Relaxed structures from a DFT study of the aqueous cleavage of the Si-O bond of SiF3-OSi(CH3)3 (a cluster model of a silylated oxide or low-k film) by acid hydrolysis with H3O⁺; 3 further explicit waters

They can include metastable forms and fragments. Learned potentials proposed many of the starting structures.

The reactants' complex (3 C, 3 F, 18 H, 5 O and 2 Si atoms, charge +1, singlet), relaxed in B3LYP-D4 in a continuum of water:
31
pbc="F F F"
C -0.125 -0.865 3.097
Si -0.528 0.102 1.564
C -2.054 1.145 1.756
C 0.919 1.083 0.94
O -0.868 -1.068 0.365
Si -2.02 -1.662 -0.542
F -3.281 -0.719 -0.727
F -1.506 -2.106 -1.975
F -2.605 -2.996 0.103
O 1.338 -0.054 -2.486
O 1.709 -1.951 -0.794
O -1.069 0.78 -2.075
O 2.961 1.861 -1.903
H 0.741 -1.526 2.93
H -0.981 -1.486 3.407
H 0.122 -0.181 3.927
H -1.892 1.898 2.545
H -2.925 0.535 2.044
H -2.294 1.677 0.821
H 0.664 1.614 0.01
H 1.788 0.435 0.744
H 1.213 1.831 1.694
H 0.391 0.296 -2.333
H 1.994 0.694 -2.254
H 0.923 -1.884 -0.221
H 1.667 -2.84 -1.184
H 1.496 -0.83 -1.834
H -1.103 1.621 -1.59
H -1.568 0.939 -2.892
H 3.872 1.698 -2.198
H 3.02 1.958 -0.939

The products' complex (3 C, 3 F, 18 H, 5 O and 2 Si atoms, charge +1, singlet), relaxed in B3LYP-D4 in a continuum of water:
31
pbc="F F F"
C -1.481 2.092 -0.886
Si -1.837 0.428 -0.152
C -2.901 0.538 1.363
C -2.413 -0.842 -1.372
O -0.298 -0.197 0.372
Si 2.314 0.468 -1.895
F 3.115 1.042 -3.141
F 0.976 -0.142 -2.496
F 1.884 1.719 -1.016
O 3.225 -0.577 -1.134
O 1.309 0.746 2.156
O 0.527 -2.529 0.22
O 2.793 -1.425 1.278
H -0.957 2.735 -0.161
H -0.862 2.009 -1.792
H -2.428 2.588 -1.157
H -2.455 1.214 2.111
H -3.896 0.933 1.099
H -3.037 -0.453 1.826
H -2.521 -1.829 -0.895
H -1.71 -0.932 -2.214
H -3.397 -0.55 -1.775
H 0.684 -2.806 -0.697
H 3.085 -0.906 -0.188
H 0.278 0.245 1.083
H 1.69 1.619 1.964
H 0.953 0.807 3.058
H 0.003 -1.212 0.264
H 1.421 -2.38 0.611
H 3.55 -1.73 1.802
H 2.388 -0.671 1.766

An intermediate (3 C, 3 F, 18 H, 5 O and 2 Si atoms, charge +1, singlet), relaxed in B3LYP-D4 in a continuum of water:
31
pbc="F F F"
C -0.986 -0.802 2.873
Si -0.158 -1.019 1.222
C 1.634 -0.524 1.282
C -0.354 -2.743 0.546
O -0.889 0.059 0.129
Si -2.171 -0.014 -0.873
F -2.208 -1.105 -2.069
F -3.241 1.195 -0.965
F -3.155 -0.923 0.102
O 1.388 0.276 -2.399
O 2.242 2.243 -0.923
O 0.251 2.565 0.493
O -1.124 1.094 -2.066
H -0.904 0.243 3.216
H -0.507 -1.446 3.63
H -2.053 -1.067 2.823
H 1.757 0.51 1.639
H 2.184 -1.189 1.969
H 2.097 -0.604 0.285
H 0.07 -2.818 -0.469
H 0.183 -3.459 1.19
H -1.411 -3.049 0.505
H 1.553 -0.6 -2.01
H -1.527 1.339 -2.916
H 1.72 0.229 -3.312
H 2.99 1.971 -0.36
H -0.248 1.723 0.368
H -0.321 3.269 0.145
H 1.381 2.421 -0.286
H -0.195 0.77 -2.255
H 2.003 1.454 -1.516

An intermediate (3 C, 3 F, 18 H, 5 O and 2 Si atoms, charge +1, singlet), relaxed in B3LYP-D4 in a continuum of water:
31
pbc="F F F"
C 1.109 -2.392 -1.381
Si -0.123 -1.034 -1.715
C -1.658 -1.735 -2.501
C 0.662 0.318 -2.724
O -0.526 -0.423 -0.171
Si -1.706 0.645 0.349
F -1.413 0.227 1.957
F -3.238 0.085 0.493
F -2.057 1.165 -1.222
O -0.031 2.84 2.807
O 0.979 -1.173 1.745
O -1.303 2.236 0.772
O 1.685 0.89 3.151
H 1.386 -2.879 -2.331
H 0.691 -3.163 -0.714
H 2.034 -2.001 -0.924
H -2.398 -0.952 -2.723
H -1.395 -2.238 -3.447
H -2.128 -2.482 -1.841
H -0.049 1.126 -2.95
H 1.031 -0.094 -3.678
H 1.523 0.751 -2.189
H -0.585 2.608 1.922
H 0.443 3.681 2.671
H 0.662 2.113 2.952
H 1.781 -1.589 1.378
H 1.268 -0.358 2.288
H 0.362 -0.875 0.959
H -1.322 2.892 0.058
H 2.59 1.169 2.921
H 1.724 0.641 4.092

An intermediate (3 C, 3 F, 18 H, 5 O and 2 Si atoms, charge +1, singlet), relaxed in B3LYP-D4 in a continuum of water:
31
pbc="F F F"
C -1.637 1.506 -0.476
Si 0.154 1.56 0.011
C 1.117 2.784 -0.997
C 0.398 1.76 1.837
O 0.752 -0.031 -0.401
Si 2.186 -1.015 0.229
F 3.002 0.383 0.335
F 2.156 -1.794 -1.194
F 3.512 -1.89 0.74
O 1.225 -1.517 1.481
O -2.368 -2.219 -0.457
O -1.423 -1.574 1.675
O -0.695 -1.219 -2.245
H -2.175 0.717 0.071
H -2.109 2.473 -0.237
H -1.758 1.33 -1.557
H 1.031 2.557 -2.072
H 2.183 2.783 -0.724
H 0.719 3.798 -0.83
H 1.457 1.681 2.123
H 0.042 2.762 2.133
H -0.178 1.012 2.402
H -0.425 -1.555 1.617
H 1.649 -2.119 2.113
H 0.229 -0.494 -1.13
H -1.762 -1.884 -1.185
H -2.408 -3.187 -0.54
H -1.65 -2.218 2.366
H -1.906 -1.938 0.571
H -0.214 -1.862 -2.793
H -1.105 -0.592 -2.866
